Relaxed structures from a DFT study of these cases:
- rutile TiO2 with 2 Ga for Ti and 2 Ta for Ti in 8 formula units; lowest arrangement found, stress-free
- anatase TiO2 with 2 Ga for Ti and 2 Ta for Ti in 8 formula units; lowest arrangement found, stress-free
- α-PbO2-type TiO2 with 2 Ga for Ti and 2 Ta for Ti in 8 formula units; lowest arrangement found, stress-free

They can include metastable forms, forms that only their symmetry keeps from distorting, and reference structures, such as a clean host or a free molecule. Many lattices were held, and may come from another functional. Learned potentials proposed many of the starting structures, and made any amorphous part.

A crystal, started in the rutile structure (GaTaTi2O8), loosely relaxed in PBEsol with the lattice free:
{"group": "Cm", "cell": {"a": 13.601, "b": 6.548, "c": 6.535, "beta": 118.65}, "sites": [["Ga", "2a", 0.1192, 0, 0.6241], ["Ga", "2a", 0.1272, 0.5, 0.1338], ["O", "2a", 0.0007, 0.5, 0.8055], ["O", "2a", 0.2473, 0, 0.5532], ["O", "2a", 0.25, 0, 0.9521], ["O", "2a", 0.2511, 0.5, 0.0608], ["O", "2a", 0.2514, 0.5, 0.4537], ["O", "2a", 0.4936, 0.5, 0.2999], ["O", "2a", 0.495, 0.5, 0.7001], ["O", "2a", 0.4973, 0, 0.1995], ["O", "4b", 0.1218, 0.3033, 0.6254], ["O", "4b", 0.1238, 0.1927, 0.1292], ["O", "4b", 0.3732, 0.194, 0.3795], ["O", "4b", 0.3739, 0.3038, 0.8775], ["Ta", "2a", 0.2426, 0.5, 0.7561], ["Ta", "2a", 0.3743, 0, 0.8611], ["Ti", "2a", 0.0069, 0, 0.025], ["Ti", "2a", 0.2459, 0, 0.2376], ["Ti", "2a", 0.3781, 0.5, 0.3992], ["Ti", "2a", 0.4908, 0, 0.4833]]}

A crystal, started in the rutile structure (GaTaTi2O8), loosely relaxed in PBEsol with the lattice free:
{"group": "Imma", "cell": {"a": 6.52, "b": 11.922, "c": 6.56}, "sites": [["Ga", "4b", 0, 0, 0.5], ["O", "8f", 0.1932, 0, 0], ["O", "8h", 0, 0.1244, 0.2996], ["O", "8h", 0, 0.1273, 0.6987], ["O", "8i", 0.1943, 0.25, 0.0018], ["Ta", "4e", 0, 0.25, 0.4858], ["Ti", "8h", 0, 0.1208, 0.9894]]}

A crystal, started in the rutile structure (GaTaTi2O8), loosely relaxed in PBEsol with the lattice free:
{"group": "Cm", "cell": {"a": 13.594, "b": 6.58, "c": 6.512, "beta": 118.59}, "sites": [["Ga", "2a", 0.0024, 0, 0.0056], ["Ga", "2a", 0.2481, 0, 0.2491], ["O", "2a", 0.1248, 0, 0.9279], ["O", "2a", 0.125, 0, 0.3254], ["O", "2a", 0.1269, 0.5, 0.4357], ["O", "2a", 0.1281, 0.5, 0.8249], ["O", "2a", 0.3746, 0.5, 0.073], ["O", "2a", 0.3759, 0.5, 0.6838], ["O", "2a", 0.3773, 0, 0.1816], ["O", "2a", 0.378, 0, 0.5752], ["O", "4b", 0.0008, 0.1972, 0.5014], ["O", "4b", 0.0022, 0.3087, 0.003], ["O", "4b", 0.2489, 0.3042, 0.252], ["O", "4b", 0.2537, 0.1972, 0.7547], ["Ta", "2a", 0.131, 0, 0.6332], ["Ta", "2a", 0.3689, 0.5, 0.3786], ["Ti", "2a", 0.1197, 0.5, 0.1182], ["Ti", "2a", 0.2487, 0.5, 0.7637], ["Ti", "2a", 0.3831, 0, 0.8658], ["Ti", "2a", 0.4964, 0, 0.4753]]}

A crystal, started in the rutile structure (GaTaTi2O8), loosely relaxed in PBEsol with the lattice free:
{"group": "Imm2", "cell": {"a": 6.54, "b": 6.551, "c": 11.936}, "sites": [["Ga", "2a", 0, 0, 0.1266], ["Ga", "2b", 0, 0.5, 0.0023], ["O", "4c", 0.1926, 0, 0.4997], ["O", "4c", 0.1956, 0, 0.7491], ["O", "4c", 0.1974, 0, 0.2538], ["O", "4c", 0.2009, 0, 0.999], ["O", "4d", 0, 0.3014, 0.1276], ["O", "4d", 0, 0.3015, 0.6242], ["O", "4d", 0, 0.3039, 0.8751], ["O", "4d", 0, 0.3039, 0.3741], ["Ta", "2a", 0, 0, 0.8754], ["Ta", "2b", 0, 0.5, 0.7436], ["Ti", "2a", 0, 0, 0.3751], ["Ti", "2a", 0, 0, 0.6163], ["Ti", "2b", 0, 0.5, 0.2372], ["Ti", "2b", 0, 0.5, 0.4857]]}

A crystal, started in the rutile structure (GaTaTi2O8), loosely relaxed in PBEsol with the lattice free:
{"group": "Ima2", "cell": {"a": 6.554, "b": 6.53, "c": 11.946}, "sites": [["Ga", "4b", 0.25, 0.249, 0.4967], ["O", "4b", 0.25, 0.0508, 0.1226], ["O", "4b", 0.25, 0.0531, 0.6244], ["O", "4b", 0.25, 0.0537, 0.3692], ["O", "4b", 0.25, 0.0564, 0.8707], ["O", "8c", 0.0535, 0.7497, 0.7455], ["O", "8c", 0.0555, 0.7471, 0.9977], ["Ta", "4b", 0.25, 0.7378, 0.3716], ["Ti", "4b", 0.25, 0.2254, 0.2412], ["Ti", "4b", 0.25, 0.7307, 0.1195]]}

A crystal, started in the rutile structure (GaTaTi2O8), relaxed in PBEsol with the lattice free:
{"group": "Cm", "cell": {"a": 13.583, "b": 6.571, "c": 6.528, "beta": 118.68}, "sites": [["Ga", "2a", 0.1272, 0.5, 0.1262], ["Ga", "2a", 0.3707, 0.5, 0.3694], ["O", "2a", 0.2488, 0.5, 0.4465], ["O", "2a", 0.2489, 0.5, 0.0492], ["O", "2a", 0.2502, 0, 0.5526], ["O", "2a", 0.2508, 0, 0.9447], ["O", "2a", 0.4984, 0, 0.8004], ["O", "2a", 0.4991, 0, 0.197], ["O", "2a", 0.4993, 0.5, 0.6969], ["O", "2a", 0.4994, 0.5, 0.2991], ["O", "4b", 0.1234, 0.304, 0.6231], ["O", "4b", 0.1256, 0.1918, 0.1239], ["O", "4b", 0.3741, 0.1921, 0.3735], ["O", "4b", 0.3761, 0.3017, 0.8753], ["Ta", "2a", 0.124, 0, 0.6206], ["Ta", "2a", 0.2544, 0.5, 0.7533], ["Ti", "2a", 0.0098, 0, 0.0066], ["Ti", "2a", 0.2506, 0, 0.2512], ["Ti", "2a", 0.3857, 0, 0.8922], ["Ti", "2a", 0.49, 0, 0.4954]]}

A crystal, started in the rutile structure (GaTaTi2O8), relaxed in r2SCAN+rVV10 with the lattice free:
{"group": "Cm", "cell": {"a": 13.601, "b": 6.551, "c": 6.508, "beta": 118.58}, "sites": [["Ga", "2a", 0.1274, 0.5, 0.1263], ["Ga", "2a", 0.3703, 0.5, 0.3693], ["O", "2a", 0.2488, 0.5, 0.4465], ["O", "2a", 0.2489, 0.5, 0.0496], ["O", "2a", 0.2503, 0, 0.5539], ["O", "2a", 0.2505, 0, 0.9455], ["O", "2a", 0.499, 0.5, 0.6969], ["O", "2a", 0.4991, 0.5, 0.2999], ["O", "2a", 0.4993, 0, 0.801], ["O", "2a", 0.4994, 0, 0.1967], ["O", "4b", 0.1236, 0.3039, 0.6231], ["O", "4b", 0.1256, 0.1925, 0.1248], ["O", "4b", 0.3742, 0.193, 0.3736], ["O", "4b", 0.376, 0.3016, 0.8754], ["Ta", "2a", 0.1237, 0, 0.6232], ["Ta", "2a", 0.2542, 0.5, 0.7533], ["Ti", "2a", 0.0097, 0, 0.009], ["Ti", "2a", 0.2504, 0, 0.2505], ["Ti", "2a", 0.386, 0, 0.8868], ["Ti", "2a", 0.4897, 0, 0.4901]]}

A crystal, started in the rutile structure (GaTaTi2O8), relaxed in LDA with the lattice free:
{"group": "Imm2", "cell": {"a": 6.473, "b": 6.512, "c": 11.832}, "sites": [["Ga", "2b", 0, 0.5, 0.628], ["Ga", "2b", 0, 0.5, 0.8714], ["O", "4c", 0.1957, 0.5, 0.2473], ["O", "4c", 0.1984, 0.5, 0.7497], ["O", "4c", 0.1985, 0.5, 0.9992], ["O", "4c", 0.1993, 0.5, 0.4997], ["O", "4d", 0, 0.1926, 0.8726], ["O", "4d", 0, 0.1932, 0.6244], ["O", "4d", 0, 0.1958, 0.3754], ["O", "4d", 0, 0.1987, 0.1217], ["Ta", "2a", 0, 0, 0.2441], ["Ta", "2b", 0, 0.5, 0.3745], ["Ti", "2a", 0, 0, 0.5084], ["Ti", "2a", 0, 0, 0.7478], ["Ti", "2a", 0, 0, 0.9888], ["Ti", "2b", 0, 0.5, 0.1126]]}

A crystal, started in the columbite structure (GaTaTi2O8), loosely relaxed in PBEsol with the lattice free:
{"group": "P-1", "cell": {"a": 4.92, "b": 7.177, "c": 7.204, "alpha": 100.91, "beta": 90.05, "gamma": 90.2}, "sites": [["Ga", "2i", 0.2536, 0.6654, 0.3253], ["O", "2i", 0.0777, 0.1934, 0.5815], ["O", "2i", 0.0783, 0.6934, 0.0727], ["O", "2i", 0.0793, 0.9265, 0.8074], ["O", "2i", 0.0811, 0.4186, 0.3052], ["O", "2i", 0.4119, 0.4229, 0.808], ["O", "2i", 0.4164, 0.6916, 0.5785], ["O", "2i", 0.421, 0.1951, 0.0783], ["O", "2i", 0.4276, 0.9215, 0.305], ["Ta", "2i", 0.2528, 0.1676, 0.3446], ["Ti", "2i", 0.2437, 0.1675, 0.8479], ["Ti", "2i", 0.2462, 0.652, 0.8309]]}

A crystal, started in the columbite structure (GaTaTi2O8), loosely relaxed in PBEsol with the lattice free:
{"group": "C2/c", "cell": {"a": 9.173, "b": 11.075, "c": 4.921, "beta": 90.6}, "sites": [["Ga", "4e", 0, 0.3323, 0.75], ["O", "8f", 0.1132, 0.3077, 0.0865], ["O", "8f", 0.1172, 0.1906, 0.5791], ["O", "8f", 0.1363, 0.4434, 0.5824], ["O", "8f", 0.137, 0.057, 0.0709], ["Ta", "4e", 0, 0.1573, 0.25], ["Ti", "8f", 0.2356, 0.4149, 0.2593]]}

A crystal, started in the columbite structure (GaTaTi2O8), loosely relaxed in PBEsol with the lattice free:
{"group": "C2", "cell": {"a": 9.158, "b": 11.094, "c": 4.921, "beta": 90.15}, "sites": [["Ga", "2a", 0, 0.0736, 0], ["Ga", "2b", 0, 0.4143, 0.5], ["O", "4c", 0.1129, 0.0519, 0.6674], ["O", "4c", 0.114, 0.5549, 0.6735], ["O", "4c", 0.1152, 0.4385, 0.1664], ["O", "4c", 0.1161, 0.9362, 0.1761], ["O", "4c", 0.1333, 0.687, 0.1701], ["O", "4c", 0.1356, 0.1897, 0.1651], ["O", "4c", 0.1361, 0.8052, 0.6721], ["O", "4c", 0.1375, 0.3033, 0.6695], ["Ta", "4c", 0.2427, 0.1604, 0.4964], ["Ti", "2a", 0, 0.5845, 0], ["Ti", "2b", 0, 0.9039, 0.5], ["Ti", "4c", 0.2427, 0.3385, 0.9966]]}

A crystal, started in the columbite structure (GaTaTi2O8), loosely relaxed in PBEsol with the lattice free:
{"group": "C2", "cell": {"a": 9.16, "b": 11.073, "c": 4.928, "beta": 90.2}, "sites": [["Ga", "2a", 0, 0.9219, 0], ["Ga", "2b", 0, 0.0815, 0.5], ["O", "4c", 0.1121, 0.4428, 0.6704], ["O", "4c", 0.1133, 0.5577, 0.1726], ["O", "4c", 0.1147, 0.9414, 0.669], ["O", "4c", 0.1178, 0.0597, 0.1685], ["O", "4c", 0.1331, 0.3085, 0.1667], ["O", "4c", 0.1354, 0.6907, 0.67], ["O", "4c", 0.1364, 0.8074, 0.1664], ["O", "4c", 0.1384, 0.1914, 0.6698], ["Ta", "4c", 0.246, 0.8348, 0.4931], ["Ti", "2a", 0, 0.4142, 0], ["Ti", "2b", 0, 0.589, 0.5], ["Ti", "4c", 0.2449, 0.158, 0.9925]]}

A crystal, started in the columbite structure (2 Ga, 16 O, 2 Ta and 4 Ti atoms), loosely relaxed in PBEsol with the lattice free:
24
Lattice="-0.0177 0.0031 4.9238 4.5869 5.5356 -0.0129 -4.5859 5.5348 0.0198" pbc="T T T"
O 3.574 4.858 0.32
O -1.208 2.069 0.368
O -1.034 4.847 0.364
O -1.224 7.611 0.393
Ti 0.147 0.931 1.131
Ti -2.341 3.717 1.172
Ta 2.357 3.733 1.207
Ti -0.091 6.442 1.248
O 1.271 2.077 2
O -3.502 4.845 2.002
O 1.245 7.616 2.014
O 1.041 4.852 2.053
O -1.242 3.369 2.825
O -1.011 6.113 2.826
O 3.547 6.127 2.757
O -1.219 8.892 2.828
Ga 0.067 10.139 3.637
Ti -0.058 4.529 3.68
Ga -2.268 7.335 3.666
Ta 2.304 7.269 3.656
O 1.215 3.388 4.499
O -3.526 6.138 4.512
O 1.044 6.119 4.516
O 1.29 8.886 4.488

A crystal, started in the columbite structure (GaTaTi2O8), relaxed in PBEsol with the lattice free:
{"group": "Cc", "cell": {"a": 9.153, "b": 11.072, "c": 4.928, "beta": 90.26}, "sites": [["Ga", "4a", 0.0087, 0.4201, 0.7416], ["O", "4a", 0.1148, 0.057, 0.9179], ["O", "4a", 0.1216, 0.4399, 0.4078], ["O", "4a", 0.1365, 0.1912, 0.4117], ["O", "4a", 0.1428, 0.3076, 0.9138], ["O", "4a", 0.3677, 0.3088, 0.5751], ["O", "4a", 0.3685, 0.1917, 0.0768], ["O", "4a", 0.3891, 0.0582, 0.57], ["O", "4a", 0.3894, 0.4419, 0.0752], ["Ta", "4a", 0.2569, 0.1625, 0.7524], ["Ti", "4a", 0.2475, 0.339, 0.2389], ["Ti", "4a", 0.4971, 0.4126, 0.7515]]}

A crystal, started in the columbite structure (GaTaTi2O8), loosely relaxed in r2SCAN+rVV10 with the lattice free:
{"group": "Cc", "cell": {"a": 9.136, "b": 11.061, "c": 4.927, "beta": 90.28}, "sites": [["Ga", "4a", 0.0087, 0.42, 0.7416], ["O", "4a", 0.1155, 0.0566, 0.9185], ["O", "4a", 0.1215, 0.4406, 0.4084], ["O", "4a", 0.1365, 0.1915, 0.4122], ["O", "4a", 0.142, 0.3074, 0.9139], ["O", "4a", 0.368, 0.3084, 0.575], ["O", "4a", 0.3693, 0.1918, 0.0761], ["O", "4a", 0.389, 0.4423, 0.0751], ["O", "4a", 0.3891, 0.0576, 0.5695], ["Ta", "4a", 0.2575, 0.1621, 0.7524], ["Ti", "4a", 0.2466, 0.3392, 0.2389], ["Ti", "4a", 0.497, 0.4125, 0.7514]]}

A crystal, started in the columbite structure (GaTaTi2O8), loosely relaxed in LDA with the lattice free:
{"group": "Cc", "cell": {"a": 9.084, "b": 10.967, "c": 4.892, "beta": 90.36}, "sites": [["Ga", "4a", 0.0092, 0.4202, 0.7413], ["O", "4a", 0.1144, 0.0563, 0.9192], ["O", "4a", 0.1215, 0.44, 0.4081], ["O", "4a", 0.1364, 0.1915, 0.4111], ["O", "4a", 0.1425, 0.3074, 0.913], ["O", "4a", 0.3676, 0.3084, 0.5749], ["O", "4a", 0.3691, 0.192, 0.0778], ["O", "4a", 0.3891, 0.4422, 0.0762], ["O", "4a", 0.3894, 0.0575, 0.5682], ["Ta", "4a", 0.2571, 0.162, 0.7523], ["Ti", "4a", 0.2475, 0.3385, 0.2392], ["Ti", "4a", 0.4967, 0.4131, 0.7518]]}
